Relaxed surfaces of Cu2Ag3Al (P-62m)

Miller indices refer to the conventional cell with roughly a = 4.8 Å, c = 4.4 Å. A slab's termination, or an adsorbate's site, needn't be the most stable one. Unless it was free, the lattice is the bulk crystal's, which may come from another functional.

A (0001) slab (6 Ag, 2 Al and 4 Cu atoms), relaxed in r2SCAN with the first 6 atoms held:
12
Lattice="4.8084 0 0 -2.4042 4.1642 0 0 0 21.1249" pbc="T T F"
Al 0 0 5.885
Cu 2.404 1.388 5.966
Cu 0 2.776 5.966
Ag 1.607 0 8.192
Ag -0.803 1.392 8.192
Ag 1.601 2.773 8.192
Al 0 0 10.406
Cu 2.404 1.388 10.421
Cu 0 2.776 10.421
Ag 1.605 0 12.649
Ag -0.803 1.39 12.649
Ag 1.602 2.774 12.649

A (0001) slab with H added as an adsorbate (18 Ag, 6 Al, 12 Cu and 1 H atoms), relaxed in r2SCAN with the first 18 atoms held:
37
Lattice="0 8.3285 0 -7.2126 4.1642 0 0 0 21.1249" pbc="T T F"
Ag -0.803 1.391 5.954
Ag -3.207 2.773 5.954
Ag -5.607 4.164 5.954
Ag -0.798 4.164 5.954
Ag -3.207 5.555 5.954
Ag -5.611 6.938 5.954
Ag -0.803 6.938 5.954
Ag -3.202 8.328 5.954
Ag -5.611 9.719 5.954
Al 0 0 8.192
Cu -2.404 1.388 8.192
Cu -4.808 2.776 8.192
Cu 0 2.776 8.192
Al -2.404 4.164 8.192
Cu -4.808 5.552 8.192
Cu 0 5.552 8.192
Cu -2.404 6.94 8.192
Al -4.808 8.328 8.192
Ag -3.208 2.774 10.43
Ag -5.617 4.164 10.396
Ag -0.81 4.164 10.373
Ag -3.208 5.555 10.43
Ag -5.621 6.942 10.433
Ag -3.209 8.328 10.361
Ag -5.621 9.715 10.433
Ag -0.807 1.395 10.454
Ag -0.807 6.933 10.454
Cu -2.463 6.994 12.641
Cu -2.463 9.663 12.641
Al -2.546 4.164 12.717
Cu -4.841 5.571 12.672
Cu -7.189 6.96 12.698
Al -4.768 8.328 12.726
Al -0.01 8.328 12.742
Cu -7.189 9.697 12.698
Cu -4.841 11.086 12.672
H -0.784 4.164 13.43

A (0001) slab with H added as an adsorbate (18 Ag, 6 Al, 12 Cu and 1 H atoms), relaxed in r2SCAN with the first 18 atoms held:
37
Lattice="0 8.3285 0 -7.2126 4.1642 0 0 0 21.1249" pbc="T T F"
Ag -0.803 1.391 5.954
Ag -3.207 2.773 5.954
Ag -5.607 4.164 5.954
Ag -0.798 4.164 5.954
Ag -3.207 5.555 5.954
Ag -5.611 6.938 5.954
Ag -0.803 6.938 5.954
Ag -3.202 8.328 5.954
Ag -5.611 9.719 5.954
Al 0 0 8.192
Cu -2.404 1.388 8.192
Cu -4.808 2.776 8.192
Cu 0 2.776 8.192
Al -2.404 4.164 8.192
Cu -4.808 5.552 8.192
Cu 0 5.552 8.192
Cu -2.404 6.94 8.192
Al -4.808 8.328 8.192
Ag -0.806 1.396 10.406
Ag -3.208 2.783 10.439
Ag -5.613 4.172 10.389
Ag -0.807 4.17 10.439
Ag -3.215 5.569 10.404
Ag -0.807 6.947 10.389
Ag -5.614 9.724 10.385
Ag -5.621 6.946 10.457
Ag -3.205 8.341 10.457
Cu -7.185 9.763 12.635
Cu -4.862 11.104 12.635
Al -2.446 4.236 12.712
Cu -4.829 5.527 12.664
Cu -7.202 6.897 12.708
Cu -2.372 6.945 12.664
Al -4.817 8.343 12.74
Cu -2.372 9.685 12.708
Al -7.182 12.44 12.727
H -1.564 2.709 13.457

A (0001) slab with H added as an adsorbate (18 Ag, 6 Al, 12 Cu and 1 H atoms), relaxed in r2SCAN with the first 18 atoms held:
37
Lattice="0 8.3285 0 -7.2126 4.1642 0 0 0 21.1249" pbc="T T F"
Ag -0.803 1.391 5.954
Ag -3.207 2.773 5.954
Ag -5.607 4.164 5.954
Ag -0.798 4.164 5.954
Ag -3.207 5.555 5.954
Ag -5.611 6.938 5.954
Ag -0.803 6.938 5.954
Ag -3.202 8.328 5.954
Ag -5.611 9.719 5.954
Al 0 0 8.192
Cu -2.404 1.388 8.192
Cu -4.808 2.776 8.192
Cu 0 2.776 8.192
Al -2.404 4.164 8.192
Cu -4.808 5.552 8.192
Cu 0 5.552 8.192
Cu -2.404 6.94 8.192
Al -4.808 8.328 8.192
Ag -3.204 2.779 10.359
Ag -0.805 4.164 10.359
Ag -3.204 5.549 10.359
Ag -5.61 6.94 10.398
Ag -3.205 8.328 10.398
Ag -5.61 9.717 10.398
Ag -0.801 1.387 10.502
Ag -5.611 4.164 10.502
Ag -0.801 6.941 10.502
Cu -4.728 5.63 12.617
Cu -2.512 6.91 12.617
Cu -7.185 7.049 12.617
Cu -7.185 9.608 12.617
Cu -2.512 9.747 12.617
Cu -4.728 11.027 12.617
Al -2.404 4.164 12.715
Al 0 0 12.765
Al -4.808 8.328 12.762
H 0 0 14.367

A (0001) slab with S added as an adsorbate (18 Ag, 6 Al, 12 Cu and 1 S atoms), relaxed in r2SCAN with the first 18 atoms held:
37
Lattice="0 8.3285 0 -7.2126 4.1642 0 0 0 21.1249" pbc="T T F"
Ag -0.803 1.391 5.954
Ag -3.207 2.773 5.954
Ag -5.607 4.164 5.954
Ag -0.798 4.164 5.954
Ag -3.207 5.555 5.954
Ag -5.611 6.938 5.954
Ag -0.803 6.938 5.954
Ag -3.202 8.328 5.954
Ag -5.611 9.719 5.954
Al 0 0 8.192
Cu -2.404 1.388 8.192
Cu -4.808 2.776 8.192
Cu 0 2.776 8.192
Al -2.404 4.164 8.192
Cu -4.808 5.552 8.192
Cu 0 5.552 8.192
Cu -2.404 6.94 8.192
Al -4.808 8.328 8.192
Ag -5.608 4.158 10.375
Ag -3.209 5.558 10.387
Ag -5.627 6.937 10.399
Ag -0.797 6.936 10.375
Ag -3.195 8.341 10.399
Ag -5.606 9.71 10.402
Ag -0.799 1.384 10.496
Ag -3.205 2.782 10.482
Ag -0.807 4.166 10.482
Cu -4.873 5.515 12.635
Cu -2.339 6.978 12.635
Cu -7.14 9.787 12.64
Cu -4.906 11.077 12.64
Al -4.764 8.252 12.701
Al -2.579 4.467 12.778
Cu -6.969 6.916 12.758
Cu -2.505 9.494 12.758
Al -7.139 12.365 12.751
S -1.639 2.838 13.997

A (0001) slab with S added as an adsorbate (18 Ag, 6 Al, 12 Cu and 1 S atoms), relaxed in r2SCAN with the first 18 atoms held:
37
Lattice="0 8.3285 0 -7.2126 4.1642 0 0 0 21.1249" pbc="T T F"
Ag -0.803 1.391 5.954
Ag -3.207 2.773 5.954
Ag -5.607 4.164 5.954
Ag -0.798 4.164 5.954
Ag -3.207 5.555 5.954
Ag -5.611 6.938 5.954
Ag -0.803 6.938 5.954
Ag -3.202 8.328 5.954
Ag -5.611 9.719 5.954
Al 0 0 8.192
Cu -2.404 1.388 8.192
Cu -4.808 2.776 8.192
Cu 0 2.776 8.192
Al -2.404 4.164 8.192
Cu -4.808 5.552 8.192
Cu 0 5.552 8.192
Cu -2.404 6.94 8.192
Al -4.808 8.328 8.192
Ag -0.802 4.164 10.335
Ag -0.793 1.393 10.437
Ag -3.226 2.784 10.417
Ag -3.226 5.544 10.417
Ag -5.613 6.933 10.444
Ag -0.793 6.935 10.437
Ag -3.204 8.328 10.367
Ag -5.613 9.724 10.444
Ag -5.626 4.164 10.507
Cu -0.077 2.877 12.63
Cu -0.077 5.451 12.63
Cu -2.47 1.454 12.655
Al -2.336 4.164 12.726
Cu -2.47 6.874 12.655
Al -4.765 8.328 12.74
Cu -4.685 5.727 12.78
Al -0.435 8.328 12.771
Cu -4.685 10.93 12.78
S -5.774 4.164 13.993

A (0001) slab (18 Ag, 6 Al and 12 Cu atoms), relaxed in r2SCAN with the first 18 atoms held:
36
Lattice="0 8.3285 0 -7.2126 4.1642 0 0 0 21.1249" pbc="T T F"
Ag -0.803 1.391 5.954
Ag -3.207 2.773 5.954
Ag -5.607 4.164 5.954
Ag -0.798 4.164 5.954
Ag -3.207 5.555 5.954
Ag -5.611 6.938 5.954
Ag -0.803 6.938 5.954
Ag -3.202 8.328 5.954
Ag -5.611 9.719 5.954
Al 0 0 8.192
Cu -2.404 1.388 8.192
Cu -4.808 2.776 8.192
Cu 0 2.776 8.192
Al -2.404 4.164 8.192
Cu -4.808 5.552 8.192
Cu 0 5.552 8.192
Cu -2.404 6.94 8.192
Al -4.808 8.328 8.192
Ag -0.802 1.39 10.422
Ag -3.207 2.774 10.422
Ag -5.608 4.164 10.423
Ag -0.799 4.164 10.422
Ag -3.206 5.554 10.424
Ag -5.611 6.938 10.422
Ag -0.802 6.938 10.423
Ag -3.203 8.328 10.422
Ag -5.611 9.718 10.423
Cu -4.809 5.552 12.665
Cu -7.211 6.94 12.663
Cu -2.404 6.941 12.665
Cu -7.212 9.717 12.665
Cu -2.405 9.714 12.663
Cu -4.809 11.104 12.665
Al 0 0 12.755
Al -2.403 4.161 12.751
Al -4.809 8.329 12.754
